Relaxed structures from a DFT study of Al(CH3CH(CH2)CH3)2I adsorbed on Al/Sc-terminated Al3Sc(111)

They can include metastable forms and reference structures, such as a clean host or a free molecule. Learned potentials proposed many of the starting structures, and made any amorphous part.

A slab (Al85C8H18ISc28), relaxed in rev-vdW-DF2 with the first 56 atoms held:
140
Lattice="15.3199 0 0 -7.66 13.2674 0 0 0 25" pbc="T T F"
Sc 0 0 6
Al 7.66 0 6
Al 2.736 0.948 6
Al 10.396 0.948 6
Sc 5.471 1.895 6
Al 13.131 1.895 6
Al 0.547 2.843 6
Al 8.207 2.843 6
Al 3.283 3.791 6
Sc 10.943 3.791 6
Al -1.641 4.738 6
Al 6.019 4.738 6
Sc 1.094 5.686 6
Al 8.754 5.686 6
Al -3.83 6.634 6
Al 3.83 6.634 6
Al -1.094 7.581 6
Sc 6.566 7.581 6
Al 1.641 8.529 6
Al 9.301 8.529 6
Sc -3.283 9.477 6
Al 4.377 9.477 6
Al -0.547 10.424 6
Al 7.113 10.424 6
Al -5.471 11.372 6
Sc 2.189 11.372 6
Al -2.736 12.32 6
Al 4.924 12.32 6
Al 6.019 0.316 8.364
Al 13.678 0.316 8.364
Al 1.094 1.264 8.364
Sc 8.754 1.264 8.364
Al 3.83 2.211 8.364
Al 11.49 2.211 8.364
Sc -1.094 3.159 8.364
Al 6.566 3.159 8.364
Al 1.641 4.107 8.364
Al 9.301 4.107 8.364
Sc 4.377 5.054 8.364
Al 12.037 5.054 8.364
Al -0.547 6.002 8.364
Al 7.113 6.002 8.364
Al 2.189 6.95 8.364
Sc 9.848 6.95 8.364
Al -2.736 7.897 8.364
Al 4.924 7.897 8.364
Sc 0 8.845 8.364
Al 7.66 8.845 8.364
Al -4.924 9.793 8.364
Al 2.736 9.793 8.364
Al -2.189 10.74 8.364
Sc 5.471 10.74 8.364
Al 0.547 11.688 8.364
Al 8.207 11.688 8.364
Sc -4.377 12.636 8.364
Al 3.283 12.636 8.364
Sc 12.035 0.625 10.709
Sc 2.205 2.525 10.699
Sc 7.653 4.423 10.711
Al -4.394 8.226 10.741
Sc 3.279 8.221 10.719
Sc 8.758 10.11 10.732
Sc -1.092 12.004 10.723
Al 4.366 0.611 10.776
Al -0.553 1.591 10.759
Al 7.146 1.574 10.778
Al 9.83 2.517 10.793
Al 4.916 3.51 10.774
Al 12.591 3.458 10.763
Al -0.01 4.398 10.8
Al 2.749 5.373 10.792
Al 10.377 5.39 10.8
Sc -2.208 6.312 10.77
Al 5.441 6.297 10.777
Al 0.538 7.276 10.8
Al 8.227 7.268 10.765
Al -1.606 9.155 10.779
Al 6.009 9.197 10.772
Al 1.069 10.086 10.783
Al -3.839 11.101 10.767
Al 3.867 11.051 10.78
Al 6.555 11.982 10.787
Al -5.993 12.948 10.786
Al 1.627 12.987 10.778
Sc -3.283 9.515 13.049
Sc 0.003 0.009 13.129
Sc 5.481 1.905 13.065
Al 13.15 1.922 13.135
Al 0.623 2.807 13.138
Al -1.591 4.721 13.14
Sc 6.558 7.603 13.061
Sc 2.189 11.386 13.066
Al 2.768 0.931 13.218
Al 10.375 0.952 13.243
Al 8.207 2.822 13.23
Al 3.333 3.802 13.226
Sc 10.941 3.815 13.168
Sc 1.1 5.682 13.215
Al 8.695 5.741 13.161
Al 3.874 6.625 13.197
Al -3.861 6.756 13.209
Al -1.096 7.653 13.237
Al 9.313 8.52 13.248
Al 1.618 8.578 13.21
Al 4.923 12.304 13.233
Al 7.675 0.026 13.262
Al 6 4.758 13.267
Al 4.384 9.504 13.267
Al -0.538 10.428 13.274
Al 7.1 10.44 13.267
Al -5.459 11.405 13.275
Al -2.746 12.339 13.267
H 1.96 6.129 15.235
Al -0.026 4.185 15.343
H 0.357 0.974 15.396
H 13.282 1.776 15.716
I 11.365 5.2 15.67
C 1.17 5.728 15.924
H -0.055 7.499 15.891
H 6.876 12.929 15.926
C -0.306 0.614 16.215
H 2.3 8.213 16.336
C 13.977 1.678 16.578
H 1.804 5.168 16.647
C 0.544 6.943 16.64
C -0.7 3.049 16.838
H 0.367 0.402 17.063
C 1.635 7.887 17.154
H -1.425 3.692 17.368
H -1.268 5.971 17.394
H 0.152 2.931 17.539
H 12.658 0.236 17.562
H 1.2 8.788 17.613
C 13.134 1.208 17.768
C -0.401 6.535 17.77
H 2.258 7.383 17.912
H 12.339 1.935 17.996
H -0.789 7.422 18.293
H 0.119 5.907 18.512
H 13.76 1.098 18.669

A slab (Al85C8H18ISc28), relaxed in rev-vdW-DF2 with the first 56 atoms held:
140
Lattice="15.3199 0 0 -7.66 13.2674 0 0 0 25" pbc="T T F"
Sc 0 0 6
Al 7.66 0 6
Al 2.736 0.948 6
Al 10.396 0.948 6
Sc 5.471 1.895 6
Al 13.131 1.895 6
Al 0.547 2.843 6
Al 8.207 2.843 6
Al 3.283 3.791 6
Sc 10.943 3.791 6
Al -1.641 4.738 6
Al 6.019 4.738 6
Sc 1.094 5.686 6
Al 8.754 5.686 6
Al -3.83 6.634 6
Al 3.83 6.634 6
Al -1.094 7.581 6
Sc 6.566 7.581 6
Al 1.641 8.529 6
Al 9.301 8.529 6
Sc -3.283 9.477 6
Al 4.377 9.477 6
Al -0.547 10.424 6
Al 7.113 10.424 6
Al -5.471 11.372 6
Sc 2.189 11.372 6
Al -2.736 12.32 6
Al 4.924 12.32 6
Al 6.019 0.316 8.364
Al 13.678 0.316 8.364
Al 1.094 1.264 8.364
Sc 8.754 1.264 8.364
Al 3.83 2.211 8.364
Al 11.49 2.211 8.364
Sc -1.094 3.159 8.364
Al 6.566 3.159 8.364
Al 1.641 4.107 8.364
Al 9.301 4.107 8.364
Sc 4.377 5.054 8.364
Al 12.037 5.054 8.364
Al -0.547 6.002 8.364
Al 7.113 6.002 8.364
Al 2.189 6.95 8.364
Sc 9.848 6.95 8.364
Al -2.736 7.897 8.364
Al 4.924 7.897 8.364
Sc 0 8.845 8.364
Al 7.66 8.845 8.364
Al -4.924 9.793 8.364
Al 2.736 9.793 8.364
Al -2.189 10.74 8.364
Sc 5.471 10.74 8.364
Al 0.547 11.688 8.364
Al 8.207 11.688 8.364
Sc -4.377 12.636 8.364
Al 3.283 12.636 8.364
Sc 12.035 0.633 10.717
Sc 2.193 2.54 10.719
Sc 7.662 4.421 10.723
Sc -2.181 6.311 10.707
Sc 3.277 8.221 10.723
Sc 8.778 10.101 10.745
Sc -1.091 12.012 10.717
Al 4.349 0.607 10.787
Al -0.55 1.605 10.783
Al 7.146 1.577 10.778
Al 9.826 2.502 10.773
Al 4.915 3.51 10.776
Al 12.623 3.463 10.776
Al -0.016 4.4 10.777
Al 2.776 5.373 10.785
Al 10.388 5.39 10.766
Al 5.46 6.319 10.796
Al 8.199 7.248 10.753
Al 0.535 7.297 10.775
Al -4.371 8.19 10.781
Al -1.624 9.16 10.8
Al 6.012 9.185 10.813
Al 1.067 10.086 10.782
Al -3.82 11.076 10.777
Al 3.867 11.05 10.784
Al 6.558 12.007 10.76
Al -6.004 12.967 10.767
Al 1.628 12.982 10.773
Sc 15.301 0.019 13.142
Sc 5.471 1.902 13.065
Sc 10.939 3.774 13.058
Sc 1.088 5.692 13.067
Al 9.253 8.428 13.125
Al 7.094 10.443 13.143
Sc 2.171 11.373 13.067
Al -5.475 11.491 13.118
Al 13.13 1.928 13.233
Al 0.526 2.865 13.247
Al 5.981 4.721 13.204
Al 8.788 5.685 13.228
Al 3.811 6.618 13.245
Al 11.48 6.568 13.16
Al -1.082 7.597 13.239
Sc 6.564 7.592 13.201
Sc -3.321 9.473 13.166
Al -2.749 12.343 13.237
Al 4.889 12.29 13.182
Al 7.667 0.023 13.262
Al 10.372 0.949 13.26
Al 2.742 0.958 13.262
Al 8.207 2.824 13.264
Al 3.293 3.819 13.27
Al -1.638 4.716 13.258
Al 1.61 8.538 13.259
Al 4.354 9.496 13.298
Al -0.556 10.41 13.253
H 6.869 12.524 15.189
H 6.13 6.862 15.268
Al 7.469 9.253 15.501
I -4.755 9.196 15.732
H 0.319 0.6 15.756
C 6.688 7.466 16.032
H 6.518 4.691 16.109
H 8.474 6.249 16.148
C 7.373 12.995 16.066
H -6.202 11.774 16.191
H 14.206 0.108 16.688
H 5.859 7.778 16.703
C 7.596 6.471 16.79
C 8.211 11.951 16.801
C 6.862 5.151 17.05
C 7.443 10.625 16.958
H 6.378 10.831 17.187
H 7.514 4.424 17.559
H 5.976 5.32 17.684
H 7.828 10.077 17.838
H 1.566 0.19 18.021
H 8.726 7.952 17.955
C 8.11 7.053 18.108
C -6.64 12.509 18.149
H 8.728 6.318 18.645
H -5.971 11.797 18.655
H 7.267 7.328 18.764
H 7.821 12.696 18.813

A slab (Al85C8H18ISc28), relaxed in rev-vdW-DF2 with the first 56 atoms held:
140
Lattice="15.3199 0 0 -7.66 13.2674 0 0 0 25" pbc="T T F"
Sc 0 0 6
Al 7.66 0 6
Al 2.736 0.948 6
Al 10.396 0.948 6
Sc 5.471 1.895 6
Al 13.131 1.895 6
Al 0.547 2.843 6
Al 8.207 2.843 6
Al 3.283 3.791 6
Sc 10.943 3.791 6
Al -1.641 4.738 6
Al 6.019 4.738 6
Sc 1.094 5.686 6
Al 8.754 5.686 6
Al -3.83 6.634 6
Al 3.83 6.634 6
Al -1.094 7.581 6
Sc 6.566 7.581 6
Al 1.641 8.529 6
Al 9.301 8.529 6
Sc -3.283 9.477 6
Al 4.377 9.477 6
Al -0.547 10.424 6
Al 7.113 10.424 6
Al -5.471 11.372 6
Sc 2.189 11.372 6
Al -2.736 12.32 6
Al 4.924 12.32 6
Al 6.019 0.316 8.364
Al 13.678 0.316 8.364
Al 1.094 1.264 8.364
Sc 8.754 1.264 8.364
Al 3.83 2.211 8.364
Al 11.49 2.211 8.364
Sc -1.094 3.159 8.364
Al 6.566 3.159 8.364
Al 1.641 4.107 8.364
Al 9.301 4.107 8.364
Sc 4.377 5.054 8.364
Al 12.037 5.054 8.364
Al -0.547 6.002 8.364
Al 7.113 6.002 8.364
Al 2.189 6.95 8.364
Sc 9.848 6.95 8.364
Al -2.736 7.897 8.364
Al 4.924 7.897 8.364
Sc 0 8.845 8.364
Al 7.66 8.845 8.364
Al -4.924 9.793 8.364
Al 2.736 9.793 8.364
Al -2.189 10.74 8.364
Sc 5.471 10.74 8.364
Al 0.547 11.688 8.364
Al 8.207 11.688 8.364
Sc -4.377 12.636 8.364
Al 3.283 12.636 8.364
Sc 2.186 2.528 10.726
Sc 7.656 4.439 10.698
Sc -2.183 6.321 10.72
Sc 3.282 8.205 10.708
Sc 8.756 10.112 10.732
Sc -1.102 11.999 10.708
Al 6.58 11.991 10.739
Al 4.357 0.618 10.784
Sc 12.031 0.613 10.768
Al -0.561 1.611 10.777
Al 7.128 1.572 10.759
Al 9.825 2.516 10.794
Al 4.915 3.491 10.78
Al 12.598 3.47 10.803
Al -0.024 4.395 10.785
Al 2.776 5.359 10.784
Al 10.397 5.384 10.79
Al 5.449 6.291 10.774
Al 0.54 7.295 10.777
Al 8.247 7.268 10.769
Al -4.397 8.19 10.783
Al -1.6 9.154 10.782
Al 6.017 9.178 10.763
Al 1.086 10.09 10.797
Al 3.854 11.04 10.802
Al -3.84 11.082 10.777
Al -5.972 12.948 10.77
Al 1.624 12.952 10.766
Sc 0.036 0.006 13.051
Al 7.673 0.023 13.142
Al 10.365 1 13.131
Sc 5.474 1.898 13.122
Al 8.15 2.913 13.127
Sc 1.105 5.691 13.068
Sc 6.583 7.577 13.058
Sc -3.273 9.482 13.068
Al 13.196 1.905 13.232
Sc 10.935 3.794 13.211
Al -1.595 4.724 13.217
Al 5.99 4.764 13.216
Al 8.766 5.738 13.21
Al -3.845 6.673 13.225
Al 1.623 8.525 13.235
Al 4.43 9.428 13.166
Al -0.541 10.403 13.247
Sc 2.211 11.376 13.175
Al -2.748 12.317 13.232
Al 5.045 12.306 13.207
Al 2.753 0.932 13.264
Al 0.544 2.857 13.273
Al 3.297 3.809 13.275
Al 3.842 6.612 13.263
Al -1.078 7.6 13.265
Al 9.318 8.527 13.27
Al 7.102 10.436 13.252
Al -5.443 11.391 13.269
Al 9.548 2.488 15.339
H 11.636 4.345 15.293
H 6.335 2.36 15.41
I 3.508 12.098 15.668
H 7.5 0.125 15.756
H 5.216 1.039 15.964
C 11.069 3.662 15.978
H 9.81 6.21 16.107
C 6.085 1.661 16.24
H 11.842 2.937 16.299
H 8.614 4.965 16.527
C 7.298 0.806 16.611
C 8.547 1.667 16.853
C 9.516 5.49 16.889
H -3.075 6.006 16.971
H 5.778 2.307 17.081
C 10.663 4.528 17.197
H 9.313 1.067 17.38
H 8.294 2.494 17.546
H -1.577 12.559 17.618
C 11.877 5.297 17.732
H 9.231 6.065 17.783
C -0.691 13.185 17.814
H 10.323 3.836 17.991
H -2.618 4.614 17.982
H 0.152 12.517 18.049
H 11.621 5.873 18.635
H 6.763 0.531 18.706

A slab (Al85C8H18ISc28), relaxed in rev-vdW-DF2 with the first 56 atoms held:
140
Lattice="15.3199 0 0 -7.66 13.2674 0 0 0 25" pbc="T T F"
Sc 0 0 6
Al 7.66 0 6
Al 2.736 0.948 6
Al 10.396 0.948 6
Sc 5.471 1.895 6
Al 13.131 1.895 6
Al 0.547 2.843 6
Al 8.207 2.843 6
Al 3.283 3.791 6
Sc 10.943 3.791 6
Al -1.641 4.738 6
Al 6.019 4.738 6
Sc 1.094 5.686 6
Al 8.754 5.686 6
Al -3.83 6.634 6
Al 3.83 6.634 6
Al -1.094 7.581 6
Sc 6.566 7.581 6
Al 1.641 8.529 6
Al 9.301 8.529 6
Sc -3.283 9.477 6
Al 4.377 9.477 6
Al -0.547 10.424 6
Al 7.113 10.424 6
Al -5.471 11.372 6
Sc 2.189 11.372 6
Al -2.736 12.32 6
Al 4.924 12.32 6
Al 6.019 0.316 8.364
Al 13.678 0.316 8.364
Al 1.094 1.264 8.364
Sc 8.754 1.264 8.364
Al 3.83 2.211 8.364
Al 11.49 2.211 8.364
Sc -1.094 3.159 8.364
Al 6.566 3.159 8.364
Al 1.641 4.107 8.364
Al 9.301 4.107 8.364
Sc 4.377 5.054 8.364
Al 12.037 5.054 8.364
Al -0.547 6.002 8.364
Al 7.113 6.002 8.364
Al 2.189 6.95 8.364
Sc 9.848 6.95 8.364
Al -2.736 7.897 8.364
Al 4.924 7.897 8.364
Sc 0 8.845 8.364
Al 7.66 8.845 8.364
Al -4.924 9.793 8.364
Al 2.736 9.793 8.364
Al -2.189 10.74 8.364
Sc 5.471 10.74 8.364
Al 0.547 11.688 8.364
Al 8.207 11.688 8.364
Sc -4.377 12.636 8.364
Al 3.283 12.636 8.364
Sc 12.043 0.644 10.717
Sc 2.191 2.519 10.708
Sc 7.664 4.421 10.725
Sc -2.195 6.324 10.719
Sc 3.274 8.193 10.745
Sc 8.756 10.116 10.723
Sc -1.092 12.009 10.719
Al 4.361 0.603 10.774
Al -0.552 1.618 10.775
Al 7.154 1.574 10.775
Al 9.832 2.508 10.781
Al 4.925 3.492 10.763
Al 12.627 3.478 10.781
Al -0.007 4.416 10.8
Al 2.755 5.349 10.782
Al 10.386 5.404 10.777
Al 5.496 6.311 10.755
Al 0.533 7.275 10.777
Al 8.223 7.272 10.795
Al -4.403 8.194 10.784
Al -1.595 9.158 10.789
Al 6.012 9.187 10.81
Al 1.082 10.114 10.768
Al -3.835 11.083 10.776
Al 3.843 11.069 10.759
Al 6.544 11.983 10.78
Al -5.981 12.944 10.779
Al 1.637 12.979 10.784
Sc 0.014 0.014 13.063
Sc 5.489 1.881 13.06
Sc 10.961 3.802 13.068
Al 3.94 6.588 13.132
Al 1.58 8.623 13.113
Sc -3.281 9.486 13.068
Al 4.386 9.514 13.136
Sc 2.201 11.401 13.141
Al 7.679 0.032 13.249
Al 10.39 0.983 13.243
Al 0.534 2.848 13.237
Al 3.341 3.744 13.154
Al 5.997 4.716 13.212
Sc 1.133 5.706 13.167
Al 8.813 5.692 13.217
Al -1.092 7.614 13.241
Sc 6.57 7.593 13.203
Al 9.332 8.518 13.229
Al 4.97 12.328 13.188
Al 2.751 0.927 13.261
Al 13.156 1.928 13.255
Al 8.226 2.839 13.273
Al -1.621 4.732 13.252
Al -3.838 6.649 13.268
Al -0.551 10.427 13.264
Al 7.117 10.457 13.271
Al -5.451 11.396 13.265
Al -2.75 12.327 13.258
H 3.261 11.254 15.227
H 7.258 7.032 15.289
Al 4.845 8.389 15.482
I 2.45 6.336 15.722
H 1.567 11.625 15.809
C 6.471 7.33 16.031
H 8.583 9.234 16.099
C 2.58 11.301 16.109
H 1.965 9.259 16.186
H 6.051 6.352 16.338
H 7.072 10.04 16.569
H 3.004 12.096 16.745
C 2.557 9.948 16.819
H 9.079 6.834 16.919
C 7.834 9.317 16.905
C 3.977 9.377 16.988
C 7.234 7.948 17.227
H 4.666 10.181 17.313
C 8.328 6.99 17.713
H 3.981 8.637 17.812
H 8.338 9.745 17.786
H 7.91 6.007 17.977
H 0.81 10.482 18.024
H 6.508 8.081 18.051
C 1.824 10.071 18.159
H 8.851 7.39 18.596
H 1.731 9.089 18.645
H 2.374 10.738 18.843
